Relaxed structures from a DFT study of the aqueous cleavage of the Si-N bond of Si(NHSiH3)3-NH2 (a cluster model of silicon nitride) by water (helped by F⁻); 3 further explicit waters

They can include metastable forms and fragments. Learned potentials proposed many of the starting structures.

The reactants' complex (1 F, 22 H, 4 N, 4 O and 4 Si atoms, charge -1, singlet), relaxed in B3LYP-D4 in a continuum of water:
35
pbc="F F F"
Si -3.568 0.902 0.911
N -2.023 1.29 0.24
Si -0.749 0.208 -0.158
N 0.417 0.158 1.1
Si 0.393 1.07 2.56
N -1.396 -1.399 -0.255
Si -1.242 -2.6 0.99
N -0.006 0.785 -1.607
O 0.57 -2.597 -2.371
F 2.444 -0.754 -2.121
O 2.799 -1.525 0.335
O 3.636 1.586 -1.747
O 1.347 3.164 -1.06
H -4.217 2.17 1.329
H -3.44 0.008 2.088
H -4.464 0.219 -0.061
H -1.862 2.278 0.042
H 1.275 -0.382 0.921
H 0.483 2.54 2.332
H 1.564 0.659 3.375
H -0.844 0.834 3.349
H -2.126 -1.572 -0.948
H -2.118 -3.738 0.613
H 0.154 -3.093 1.101
H -1.653 -2.111 2.33
H 0.84 0.273 -1.894
H -0.618 0.891 -2.416
H -0.082 -2.261 -1.729
H 1.301 -1.929 -2.327
H 2.679 -1.254 -0.619
H 2.331 -2.37 0.411
H 2.904 2.181 -1.48
H 3.197 0.712 -1.899
H 1.289 3.302 -0.102
H 0.787 2.354 -1.235

The products' complex (1 F, 22 H, 4 N, 4 O and 4 Si atoms, charge -1, singlet), relaxed in B3LYP-D4 in a continuum of water:
35
pbc="F F F"
Si 1.524 -0.905 -1.907
N 0.403 -0.505 -0.662
Si 0.758 0.042 0.926
N 0.263 -1.237 1.983
Si 0.018 -2.881 1.473
N 2.449 0.285 1.099
Si 3.592 -0.74 1.893
N -1.013 1.643 -3.29
O -2.501 0.106 -1.49
F -2.497 1.625 0.74
O -2.715 -0.454 2.385
O 0.014 1.457 1.28
O -2.583 3.823 -0.704
H 0.77 -1.527 -3.025
H 2.55 -1.863 -1.426
H 2.254 0.273 -2.455
H -0.58 -0.441 -0.958
H 0.399 -1.101 2.987
H -0.12 -3.705 2.7
H -1.218 -3.024 0.665
H 1.145 -3.415 0.668
H 2.826 1.158 0.728
H 4.952 -0.234 1.582
H 3.427 -0.757 3.371
H 3.476 -2.145 1.428
H -1.546 2.34 -3.816
H -0.527 1.068 -3.982
H -2.006 0.668 -2.149
H -2.539 0.656 -0.673
H -1.787 -0.754 2.335
H -2.727 0.334 1.789
H -2.561 2.991 -0.165
H -0.96 1.548 1.067
H -2.65 3.517 -1.621
H -0.292 2.154 -2.776

An intermediate (1 F, 22 H, 4 N, 4 O and 4 Si atoms, charge -1, singlet), relaxed in B3LYP-D4 in a continuum of water:
35
pbc="F F F"
Si 2.047 1.566 -1.658
N 0.732 1.794 -0.585
Si -0.255 0.499 0.174
N -0.045 1.07 1.807
Si 1.197 2.15 2.319
N -1.727 0.824 -0.727
Si -1.902 2.131 -1.849
N -1.363 -1.116 1.066
O 0.767 -0.703 -0.403
F -0.294 -3.018 -0.932
O 2.263 -1.92 1.64
O -1.865 -1.617 -2.526
O 0.628 -4.175 1.184
H 1.703 0.785 -2.878
H 2.5 2.911 -2.118
H 3.233 0.902 -1.048
H 0.508 2.766 -0.382
H -0.568 0.638 2.567
H 1.022 3.549 1.845
H 2.569 1.726 1.935
H 1.143 2.186 3.808
H -2.61 0.459 -0.372
H -1.636 3.481 -1.284
H -1.062 1.971 -3.061
H -3.326 2.116 -2.286
H -0.814 -1.556 1.808
H -2.257 -0.841 1.482
H -1.551 -1.855 0.38
H 0.382 -1.596 -0.614
H 1.838 -1.367 0.949
H 1.743 -2.753 1.592
H -1.295 -2.22 -1.984
H -1.83 -0.777 -2.025
H 0.229 -3.765 0.363
H -0.105 -4.244 1.813
